Relaxed structures from a DFT study of C on O's site next to Ge on Al's site in Al2O3 (R-3c)

They can include metastable forms, forms that only their symmetry keeps from distorting, and reference structures, such as a clean host or a free molecule. Many lattices were held, and may come from another functional. Learned potentials proposed many of the starting structures, and made any amorphous part.

A supercell with the defect (31 Al, 1 C, 1 Ge and 47 O atoms, charge -1), relaxed in r2SCAN:
80
Lattice="4.7596 8.2438 0 9.5191 0 0 4.7596 -2.7479 -8.6642" pbc="T T T"
Al 9.546 -0.002 -8.442
Al 14.283 0.013 -8.415
Al 11.888 4.129 -8.421
Al 16.656 4.109 -8.433
O 5.64 -1.439 -7.674
O 7.912 -0.087 -7.688
O 10.451 -1.378 -7.584
O 12.632 -0.112 -7.572
O 10.264 1.49 -7.599
O 14.984 1.539 -7.644
O 8.063 2.742 -7.589
O 12.807 2.765 -7.582
O 10.241 4.005 -7.586
O 15.001 4.028 -7.6
O 17.373 5.6 -7.592
O 12.62 5.629 -7.541
Al 9.491 5.486 -6.753
Al 7.133 1.345 -6.738
Al 11.9 1.384 -6.734
Al 14.301 5.485 -6.735
Al 11.891 -1.376 -6.255
Al 14.296 2.732 -6.258
Al 9.525 2.751 -6.26
Ge 7.109 -1.326 -6.118
O 3.993 -1.539 -5.408
O 8.876 -1.508 -5.417
C 6.386 0.139 -5.441
O 11.171 0.108 -5.413
O 8.687 1.412 -5.405
O 13.31 1.405 -5.409
O 11.17 2.638 -5.416
O 6.407 2.715 -5.429
O 8.791 4.229 -5.417
O 13.556 4.232 -5.414
O 10.962 5.403 -5.43
O 15.748 5.493 -5.411
Al 4.735 -0.008 -4.604
Al 9.522 0.033 -4.555
Al 7.147 4.116 -4.573
Al 11.915 4.088 -4.562
Al 7.105 1.338 -4.116
Al 11.9 1.372 -4.096
Al 9.505 5.489 -4.082
Al 14.3 5.489 -4.083
O 3.295 -0.007 -3.261
O 7.858 2.852 -3.251
O 12.625 5.393 -3.269
O 8.11 0.003 -3.205
O 5.466 1.288 -3.187
O 10.271 1.264 -3.23
O 12.62 2.866 -3.245
O 5.68 4.126 -3.235
O 10.438 4.115 -3.248
O 7.862 5.376 -3.24
O 10.215 6.94 -3.194
O 15.021 6.978 -3.243
Al 9.507 2.743 -2.407
Al 4.751 2.751 -2.399
Al 7.144 6.871 -2.401
Al 11.895 6.882 -2.42
Al 4.765 0.009 -1.943
Al 9.525 -0.001 -1.913
Al 7.135 4.117 -1.931
Al 11.891 4.127 -1.924
O 1.665 -0.115 -1.083
O 6.418 -0.114 -1.085
O 4.028 1.476 -1.086
O 8.785 1.494 -1.088
O 6.224 2.753 -1.067
O 10.969 2.756 -1.091
O 4.041 4.021 -1.113
O 8.779 4.014 -1.094
O 6.411 5.609 -1.084
O 11.176 5.612 -1.09
O 8.589 6.886 -1.069
O 13.364 6.863 -1.076
Al 2.383 1.394 -0.228
Al 7.147 1.367 -0.242
Al 4.759 5.489 -0.239
Al 9.511 5.504 -0.249

A supercell with the defect (31 Al, 1 C, 1 Ge and 47 O atoms, charge -1), relaxed in HSE06:
80
Lattice="4.7596 8.2438 0 9.5191 0 0 4.7596 -2.7479 -8.6642" pbc="T T T"
Al 9.546 -0.002 -8.441
Al 14.282 0.012 -8.412
Al 11.887 4.13 -8.42
Al 16.656 4.108 -8.432
O 5.641 -1.437 -7.671
O 7.913 -0.09 -7.686
O 10.451 -1.379 -7.583
O 12.631 -0.112 -7.572
O 10.264 1.491 -7.6
O 14.981 1.541 -7.645
O 8.063 2.741 -7.589
O 12.806 2.767 -7.583
O 10.24 4.006 -7.585
O 15 4.028 -7.6
O 17.372 5.6 -7.593
O 12.616 5.633 -7.532
Al 9.49 5.487 -6.755
Al 7.133 1.344 -6.739
Al 11.9 1.385 -6.735
Al 14.303 5.484 -6.735
Al 11.89 -1.375 -6.254
Al 14.297 2.731 -6.257
Al 9.525 2.751 -6.258
Ge 7.115 -1.336 -6.118
O 3.993 -1.54 -5.41
O 8.87 -1.51 -5.417
C 6.392 0.135 -5.443
O 11.17 0.108 -5.413
O 8.689 1.413 -5.405
O 13.308 1.406 -5.411
O 11.17 2.639 -5.416
O 6.407 2.717 -5.429
O 8.793 4.231 -5.417
O 13.557 4.232 -5.413
O 10.968 5.409 -5.43
O 15.747 5.494 -5.41
Al 4.738 -0.007 -4.61
Al 9.521 0.034 -4.556
Al 7.148 4.115 -4.575
Al 11.916 4.087 -4.563
Al 7.103 1.335 -4.117
Al 11.9 1.371 -4.095
Al 9.505 5.49 -4.081
Al 14.3 5.488 -4.08
O 3.296 -0.009 -3.263
O 7.857 2.852 -3.252
O 12.625 5.392 -3.268
O 8.112 0.002 -3.203
O 5.464 1.288 -3.187
O 10.272 1.264 -3.23
O 12.619 2.866 -3.245
O 5.68 4.126 -3.234
O 10.438 4.116 -3.249
O 7.861 5.376 -3.24
O 10.216 6.94 -3.195
O 15.022 6.978 -3.244
Al 9.506 2.743 -2.409
Al 4.751 2.751 -2.4
Al 7.144 6.871 -2.402
Al 11.895 6.882 -2.421
Al 4.766 0.01 -1.944
Al 9.525 -0.002 -1.911
Al 7.134 4.117 -1.93
Al 11.891 4.127 -1.922
O 1.666 -0.115 -1.081
O 6.418 -0.115 -1.086
O 4.028 1.475 -1.086
O 8.785 1.494 -1.088
O 6.223 2.752 -1.066
O 10.968 2.757 -1.09
O 4.04 4.02 -1.113
O 8.778 4.014 -1.095
O 6.411 5.61 -1.084
O 11.176 5.612 -1.09
O 8.588 6.887 -1.068
O 13.364 6.863 -1.076
Al 2.383 1.397 -0.23
Al 7.147 1.367 -0.244
Al 4.759 5.489 -0.24
Al 9.51 5.504 -0.25

A supercell with the defect (31 Al, 1 C, 1 Ge and 47 O atoms, charge -1), relaxed in PBEsol:
80
Lattice="4.7596 8.2438 0 9.5191 0 0 4.7596 -2.7479 -8.6642" pbc="T T T"
Al 9.547 -0.002 -8.44
Al 14.284 0.013 -8.41
Al 11.888 4.129 -8.418
Al 16.656 4.109 -8.432
O 5.64 -1.442 -7.676
O 7.91 -0.087 -7.687
O 10.452 -1.378 -7.585
O 12.631 -0.113 -7.571
O 10.263 1.491 -7.599
O 14.986 1.542 -7.645
O 8.065 2.742 -7.589
O 12.809 2.765 -7.582
O 10.24 4.004 -7.587
O 15 4.026 -7.601
O 17.371 5.601 -7.592
O 12.62 5.63 -7.541
Al 9.491 5.487 -6.754
Al 7.135 1.347 -6.74
Al 11.9 1.384 -6.735
Al 14.301 5.484 -6.737
Al 11.891 -1.376 -6.253
Al 14.297 2.73 -6.256
Al 9.525 2.752 -6.259
Ge 7.11 -1.327 -6.116
O 3.993 -1.541 -5.407
O 8.878 -1.509 -5.418
C 6.383 0.14 -5.443
O 11.17 0.109 -5.413
O 8.683 1.414 -5.405
O 13.308 1.406 -5.408
O 11.17 2.636 -5.416
O 6.41 2.712 -5.43
O 8.792 4.23 -5.417
O 13.558 4.232 -5.415
O 10.96 5.401 -5.432
O 15.747 5.492 -5.41
Al 4.733 -0.008 -4.603
Al 9.52 0.032 -4.556
Al 7.148 4.117 -4.574
Al 11.916 4.088 -4.564
Al 7.105 1.339 -4.115
Al 11.898 1.372 -4.093
Al 9.506 5.488 -4.081
Al 14.3 5.488 -4.081
O 3.296 -0.008 -3.261
O 7.857 2.853 -3.251
O 12.624 5.392 -3.27
O 8.111 0.005 -3.205
O 5.465 1.286 -3.189
O 10.27 1.263 -3.229
O 12.619 2.866 -3.244
O 5.681 4.125 -3.235
O 10.439 4.115 -3.248
O 7.861 5.375 -3.239
O 10.213 6.942 -3.194
O 15.02 6.98 -3.244
Al 9.507 2.743 -2.408
Al 4.752 2.751 -2.401
Al 7.143 6.871 -2.403
Al 11.895 6.883 -2.424
Al 4.765 0.009 -1.94
Al 9.526 -0.001 -1.909
Al 7.135 4.117 -1.928
Al 11.891 4.127 -1.922
O 1.667 -0.117 -1.083
O 6.418 -0.115 -1.086
O 4.029 1.477 -1.086
O 8.786 1.496 -1.088
O 6.223 2.752 -1.067
O 10.968 2.756 -1.09
O 4.042 4.02 -1.112
O 8.78 4.013 -1.094
O 6.412 5.61 -1.084
O 11.177 5.614 -1.091
O 8.588 6.888 -1.068
O 13.362 6.863 -1.077
Al 9.511 5.505 -0.252
Al 2.383 1.394 -0.23
Al 7.148 1.367 -0.244
Al 4.759 5.49 -0.241

A supercell with the defect (31 Al, 1 C, 1 Ge and 47 O atoms, charge -1), relaxed in RPBE:
80
Lattice="4.7596 8.2438 0 9.5191 0 0 4.7596 -2.7479 -8.6642" pbc="T T T"
Al 9.547 -0.002 -8.44
Al 14.284 0.013 -8.41
Al 11.889 4.129 -8.419
Al 16.656 4.108 -8.432
O 5.636 -1.441 -7.674
O 7.911 -0.083 -7.685
O 10.448 -1.379 -7.585
O 12.634 -0.109 -7.571
O 10.266 1.487 -7.599
O 14.988 1.538 -7.644
O 8.06 2.741 -7.589
O 12.805 2.764 -7.582
O 10.242 4.007 -7.587
O 15.002 4.029 -7.602
O 17.373 5.597 -7.592
O 12.624 5.624 -7.545
Al 9.491 5.487 -6.754
Al 7.134 1.347 -6.738
Al 11.9 1.384 -6.735
Al 14.3 5.483 -6.739
Al 11.891 -1.376 -6.253
Al 14.297 2.729 -6.256
Al 9.525 2.752 -6.26
Ge 7.108 -1.321 -6.109
O 3.993 -1.536 -5.408
O 8.88 -1.504 -5.417
C 6.379 0.148 -5.442
O 11.169 0.106 -5.413
O 8.685 1.412 -5.406
O 13.313 1.406 -5.408
O 11.168 2.639 -5.416
O 6.407 2.717 -5.43
O 8.79 4.226 -5.417
O 13.555 4.229 -5.415
O 10.962 5.399 -5.43
O 15.752 5.492 -5.41
Al 4.734 -0.007 -4.604
Al 9.521 0.034 -4.556
Al 7.148 4.116 -4.573
Al 11.917 4.087 -4.563
Al 7.104 1.338 -4.116
Al 11.899 1.372 -4.093
Al 9.507 5.488 -4.081
Al 14.301 5.488 -4.081
O 3.293 -0.008 -3.261
O 7.858 2.848 -3.252
O 12.626 5.396 -3.271
O 8.106 0.004 -3.207
O 5.467 1.29 -3.189
O 10.272 1.266 -3.229
O 12.621 2.862 -3.244
O 5.677 4.125 -3.235
O 10.435 4.115 -3.247
O 7.864 5.378 -3.239
O 10.217 6.939 -3.198
O 15.022 6.976 -3.243
Al 9.506 2.743 -2.408
Al 4.752 2.751 -2.4
Al 7.144 6.871 -2.403
Al 11.896 6.883 -2.424
Al 4.766 0.009 -1.941
Al 9.526 -0.001 -1.909
Al 7.135 4.117 -1.928
Al 11.89 4.126 -1.921
O 1.665 -0.113 -1.083
O 6.416 -0.112 -1.087
O 4.027 1.474 -1.085
O 8.783 1.492 -1.088
O 6.227 2.752 -1.067
O 10.972 2.755 -1.089
O 4.039 4.024 -1.112
O 8.778 4.016 -1.093
O 6.41 5.606 -1.084
O 11.175 5.61 -1.092
O 8.593 6.887 -1.07
O 13.366 6.863 -1.078
Al 9.511 5.505 -0.252
Al 2.384 1.393 -0.227
Al 7.147 1.367 -0.244
Al 4.759 5.49 -0.241
